Relaxed surfaces of Sc6Hf8N15 (I4/m)

Miller indices refer to the conventional cell with roughly a = 7.1 Å, c = 13.4 Å. A slab's termination, or an adsorbate's site, needn't be the most stable one. Unless it was free, the lattice is the bulk crystal's, which may come from another functional.

A (001) slab (16 Hf, 30 N and 12 Sc atoms), relaxed in r2SCAN:
58
Lattice="7.1242 0 0 0 7.1242 0 0 0 26.3401" pbc="T T F"
N 0 0 7.423
N 2.837 1.39 7.589
N 5.734 2.837 7.589
N 1.39 4.287 7.589
N 4.287 5.734 7.589
Hf 5.017 0.699 7.742
Hf 0.699 2.107 7.742
Sc 3.562 3.562 7.652
Hf 6.426 5.017 7.742
Hf 2.107 6.426 7.742
N 4.901 0.739 9.78
Sc 2.808 1.438 9.85
N 0.739 2.223 9.78
Sc 5.686 2.808 9.85
N 3.562 3.562 9.771
Sc 1.438 4.316 9.85
N 6.385 4.901 9.78
Sc 4.316 5.686 9.85
N 2.223 6.385 9.78
Hf 5.021 0.704 12.007
Hf 0.704 2.103 12.007
Sc 3.562 3.562 11.994
Hf 6.42 5.021 12.007
Hf 2.103 6.42 12.007
N 0 0 12.12
N 2.846 1.407 12.062
N 5.717 2.846 12.062
N 1.407 4.278 12.062
N 4.278 5.717 12.062
N 3.562 3.562 14.22
Sc 0 0 14.346
N 4.969 0.716 14.278
Hf 2.858 1.459 14.333
N 0.716 2.155 14.278
Hf 5.665 2.858 14.333
Hf 1.459 4.267 14.333
N 6.409 4.969 14.278
Hf 4.267 5.665 14.333
N 2.155 6.409 14.278
Sc 5 0.754 16.49
Sc 0.754 2.124 16.49
Sc 6.37 5 16.49
Sc 2.124 6.37 16.49
N 0 0 16.569
N 2.823 1.339 16.56
N 5.785 2.823 16.56
N 1.339 4.301 16.56
N 4.301 5.785 16.56
Hf 2.863 1.455 18.598
Hf 5.669 2.863 18.598
Hf 1.455 4.261 18.598
Hf 4.261 5.669 18.598
Sc 0 0 18.688
N 4.952 0.725 18.751
N 0.725 2.172 18.751
N 6.399 4.952 18.751
N 2.172 6.399 18.751
N 3.562 3.562 18.917

A (001) slab with H added as an adsorbate (1 H, 16 Hf, 30 N and 12 Sc atoms), relaxed in r2SCAN with the first 29 atoms held:
59
Lattice="7.1242 0 0 0 7.1242 0 0 0 26.3401" pbc="T T F"
N 0 0 6.173
N 2.837 1.39 6.339
N 5.734 2.837 6.339
N 1.39 4.287 6.339
N 4.287 5.734 6.339
Sc 3.562 3.562 6.402
Hf 5.017 0.699 6.492
Hf 0.699 2.107 6.492
Hf 6.426 5.017 6.492
Hf 2.107 6.426 6.492
N 4.901 0.739 8.53
N 0.739 2.223 8.53
N 3.562 3.562 8.521
N 6.385 4.901 8.53
N 2.223 6.385 8.53
Sc 2.808 1.438 8.6
Sc 5.686 2.808 8.6
Sc 1.438 4.316 8.6
Sc 4.316 5.686 8.6
Sc 3.562 3.562 10.744
Hf 5.021 0.704 10.757
N 2.846 1.407 10.812
Hf 0.704 2.103 10.757
N 5.717 2.846 10.812
N 1.407 4.278 10.812
Hf 6.42 5.021 10.757
N 4.278 5.717 10.812
Hf 2.103 6.42 10.757
N 0 0 10.87
N 4.972 0.724 13.031
N 0.715 2.151 13.04
N 3.56 3.557 12.969
N 6.408 4.966 13.041
N 2.154 6.406 13.042
Hf 2.859 1.458 13.091
Hf 5.662 2.856 13.098
Hf 1.459 4.264 13.098
Hf 4.265 5.661 13.109
Sc 0.005 7.121 13.103
Sc 0.751 2.114 15.248
Sc 4.988 0.715 15.268
N 2.82 1.333 15.314
N 5.788 2.824 15.294
N 1.336 4.296 15.304
Sc 6.333 5.018 15.273
N 4.315 5.813 15.256
Sc 2.166 6.352 15.269
N 0.001 7.121 15.328
Hf 5.663 2.856 17.343
Hf 1.444 4.258 17.348
Hf 2.871 1.459 17.363
Sc 7.12 0 17.462
N 4.958 0.787 17.453
N 0.724 2.166 17.489
N 6.41 4.94 17.471
N 2.161 6.384 17.489
Hf 4.251 5.647 17.619
N 3.557 3.555 17.657
H 4.468 5.957 19.475

A (001) slab with H added as an adsorbate (1 H, 16 Hf, 30 N and 12 Sc atoms), relaxed in r2SCAN with the first 29 atoms held:
59
Lattice="7.1242 0 0 0 7.1242 0 0 0 26.3401" pbc="T T F"
N 0 0 6.173
N 2.837 1.39 6.339
N 5.734 2.837 6.339
N 1.39 4.287 6.339
N 4.287 5.734 6.339
Sc 3.562 3.562 6.402
Hf 5.017 0.699 6.492
Hf 0.699 2.107 6.492
Hf 6.426 5.017 6.492
Hf 2.107 6.426 6.492
N 4.901 0.739 8.53
N 0.739 2.223 8.53
N 3.562 3.562 8.521
N 6.385 4.901 8.53
N 2.223 6.385 8.53
Sc 2.808 1.438 8.6
Sc 5.686 2.808 8.6
Sc 1.438 4.316 8.6
Sc 4.316 5.686 8.6
Sc 3.562 3.562 10.744
Hf 5.021 0.704 10.757
N 2.846 1.407 10.812
Hf 0.704 2.103 10.757
N 5.717 2.846 10.812
N 1.407 4.278 10.812
Hf 6.42 5.021 10.757
N 4.278 5.717 10.812
Hf 2.103 6.42 10.757
N 0 0 10.87
N 4.968 0.715 13.021
N 0.715 2.156 13.021
N 3.562 3.562 12.97
N 6.409 4.968 13.021
N 2.156 6.409 13.021
Sc 0 0 13.101
Hf 2.854 1.455 13.086
Hf 5.669 2.854 13.086
Hf 1.455 4.271 13.086
Hf 4.271 5.669 13.086
Sc 5 0.758 15.232
Sc 0.758 2.124 15.232
Sc 6.366 5 15.232
Sc 2.124 6.366 15.232
N 0 0 15.314
N 2.825 1.35 15.327
N 5.774 2.825 15.327
N 1.35 4.299 15.327
N 4.299 5.774 15.327
Hf 2.824 1.381 17.345
Hf 5.743 2.824 17.345
Hf 1.381 4.3 17.345
Hf 4.3 5.743 17.345
Sc 0 0 17.429
N 4.949 0.712 17.518
N 0.712 2.175 17.518
N 6.412 4.949 17.518
N 2.175 6.412 17.518
N 3.562 3.562 17.914
H 3.562 3.562 18.945
